Relaxed crystal structures

LaScGe3 (P63/mmc), relaxed in PBEsol:
{"group": "P6_3/mmc", "cell": {"a": 6.374, "c": 6.118}, "sites": [["La", "2c", "1/3", "2/3", 0.25], ["Sc", "2a", 0, 0, 0], ["Ge", "6h", 0.7983, 0.5966, 0.25]]}
